Relaxed structures: Ag2TeCl6

In Ag2TeCl6, every Cl atom was replaced by F, Br or I. Each began in the structure of Ag2TeCl6, and the atoms and the lattice relaxed within its symmetry.

Ag2TeCl6 (R-3), relaxed in r2SCAN+D3(BJ) (our DFT code):
{"group": "R-3", "cell": {"a": 6.774, "c": 17.129}, "sites": [["Ag", "6c", 0, 0, 0.3086], ["Cl", "18f", 0.0082, 0.6407, 0.7509], ["Te", "3a", 0, 0, 0]]}

Ag2TeCl6 (R-3), relaxed in rVV10 (our DFT code):
{"group": "R-3", "cell": {"a": 6.883, "c": 16.829}, "sites": [["Ag", "6c", 0, 0, 0.3097], ["Cl", "18f", 0.0078, 0.6423, 0.7534], ["Te", "3a", 0, 0, 0]]}

Ag2TeCl6 (R-3), relaxed in HSE06+D3(BJ) (our DFT code):
{"group": "R-3", "cell": {"a": 6.734, "c": 16.932}, "sites": [["Ag", "6c", 0, 0, 0.2942], ["Cl", "18f", 0.0059, 0.3742, 0.7513], ["Te", "3a", 0, 0, 0]]}

Ag2TeCl6 (R-3), relaxed in LDA (CP2K):
{"group": "R-3", "cell": {"a": 6.675, "c": 16.246}, "sites": [["Ag", "6c", 0, 0, 0.3052], ["Cl", "18f", 0.0011, 0.3601, 0.246], ["Te", "3a", 0, 0, 0]]}

Ag2TeF6 (R-3), unstable to distortion according to a learned potential, relaxed in rVV10 (our DFT code):
{"group": "R-3", "cell": {"a": 6.397, "c": 11.764}, "sites": [["Ag", "6c", 0, 0, 0.3247], ["F", "18f", 0.0152, 0.7179, 0.0873], ["Te", "3a", 0, 0, 0]]}

Ag2TeF6 (R-3), unstable to distortion according to a learned potential, relaxed in HSE06+D3(BJ) (our DFT code):
{"group": "R-3", "cell": {"a": 6.345, "c": 12.134}, "sites": [["Ag", "6c", 0, 0, 0.3272], ["F", "18f", 0.0139, 0.7233, 0.0841], ["Te", "3a", 0, 0, 0]]}

Ag2TeF6 (R-3), unstable to distortion according to a learned potential, relaxed in LDA (CP2K) (doubtful: it relaxed to a cell whose proportions differ from the given one's by over 8%):
{"group": "R-3", "cell": {"a": 6.329, "c": 10.591}, "sites": [["Ag", "6c", 0, 0, 0.3627], ["F", "18f", 0.0025, 0.3035, 0.9139], ["Te", "3a", 0, 0, 0]]}

Ag2TeBr6 (R-3), relaxed in rVV10 (our DFT code):
{"group": "R-3", "cell": {"a": 7.135, "c": 18.101}, "sites": [["Ag", "6c", 0, 0, 0.3187], ["Br", "18f", 0.0043, 0.3557, 0.755], ["Te", "3a", 0, 0, 0]]}

Ag2TeBr6 (R-3), relaxed in LDA (CP2K):
{"group": "R-3", "cell": {"a": 6.931, "c": 17.589}, "sites": [["Ag", "6c", 0, 0, 0.3221], ["Br", "18f", 0.0001, 0.6519, 0.2448], ["Te", "3a", 0, 0, 0]]}

Ag2TeI6 (R-3), relaxed in r2SCAN+D3(BJ) (our DFT code):
{"group": "R-3", "cell": {"a": 7.404, "c": 20.316}, "sites": [["Ag", "6c", 0, 0, 0.3267], ["I", "18f", 0.0033, 0.3455, 0.752], ["Te", "3a", 0, 0, 0]]}

Ag2TeI6 (R-3), relaxed in HSE06+D3(BJ) (our DFT code):
{"group": "R-3", "cell": {"a": 7.288, "c": 19.635}, "sites": [["Ag", "6c", 0, 0, 0.3218], ["I", "18f", 0.0022, 0.6522, 0.7546], ["Te", "3a", 0, 0, 0]]}

Ag2TeI6 (R-3), relaxed in LDA (CP2K):
{"group": "R-3", "cell": {"a": 7.304, "c": 19.371}, "sites": [["Ag", "6c", 0, 0, 0.3271], ["I", "18f", 0.0042, 0.3282, 0.5783], ["Te", "3a", 0, 0, 0]]}

Ag2TeBr6 (R-3), held on the lattice of Ag2TeCl6, relaxed in r2SCAN+D3(BJ) (our DFT code):
{"group": "R-3", "cell": {"a": 6.771, "c": 17.117}, "sites": [["Ag", "6c", 0, 0, 0.31], ["Br", "18f", 0.0034, 0.3621, 0.2416], ["Te", "3a", 0, 0, 0]]}

Ag2TeBr6 (R-3), held on the lattice of Ag2TeCl6, relaxed in rVV10 (our DFT code):
{"group": "R-3", "cell": {"a": 6.884, "c": 16.829}, "sites": [["Ag", "6c", 0, 0, 0.3134], ["Br", "18f", 0.0038, 0.3579, 0.2392], ["Te", "3a", 0, 0, 0]]}

Ag2TeBr6 (R-3), held on the lattice of Ag2TeCl6, relaxed in HSE06+D3(BJ) (our DFT code):
{"group": "R-3", "cell": {"a": 6.734, "c": 16.929}, "sites": [["Ag", "6c", 0, 0, 0.3063], ["Br", "18f", 0.0033, 0.3659, 0.2413], ["Te", "3a", 0, 0, 0]]}

Ag2TeBr6 (R-3), held on the lattice of Ag2TeCl6, relaxed in LDA (CP2K):
{"group": "R-3", "cell": {"a": 6.677, "c": 16.235}, "sites": [["Ag", "6c", 0, 0, 0.3177], ["Br", "18f", 0.0077, 0.3532, 0.2378], ["Te", "3a", 0, 0, 0]]}
